Relaxed surfaces of SnCZr3 (Pm-3m)

Miller indices refer to the conventional cell with roughly a = 4.6 Å. A slab's termination, or an adsorbate's site, needn't be the most stable one. Unless it was free, the lattice is the bulk crystal's, which may come from another functional.

A (310) slab (8 C, 8 Sn and 24 Zr atoms), relaxed in r2SCAN+rVV10 with the first 15 atoms held:
40
Lattice="4.5512 0 0 0 14.3923 0 0 0 27.2334" pbc="T T F"
Zr 2.276 6.477 11.818
Zr 2.276 13.673 11.818
Zr 0 4.318 12.537
C 2.276 4.318 12.537
Sn 0 11.514 12.537
Zr 2.276 2.159 13.257
Zr 2.276 9.355 13.257
Zr 0 0 13.977
C 2.276 0 13.977
Sn 0 7.196 13.977
Zr 2.276 5.037 14.696
Zr 2.276 12.233 14.696
Sn 0 2.878 15.416
Zr 0 10.075 15.416
C 2.276 10.075 15.416
Zr 2.276 11.815 7.787
Sn 0 10.026 8.388
Zr 2.276 7.918 9.045
Zr 2.276 0.732 9.215
C 2.276 13.009 9.521
Sn 0 5.849 9.698
Zr 0 12.922 9.839
Zr 2.276 3.881 10.353
Zr 2.276 10.832 10.543
Sn 0 1.516 11.001
C 2.276 8.602 11.031
Zr 0 8.673 11.256
Zr 2.276 0.74 16.096
Zr 2.276 7.87 16.221
C 2.276 5.702 16.897
Sn 0 12.943 16.855
Zr 0 5.764 17.085
Zr 2.276 3.485 17.489
Zr 2.276 10.649 17.611
Zr 0 1.419 18.076
Sn 0 8.66 18.177
C 2.276 1.467 18.502
Zr 2.276 13.622 18.748
Zr 0 11.35 19.609
C 2.276 11.647 19.69
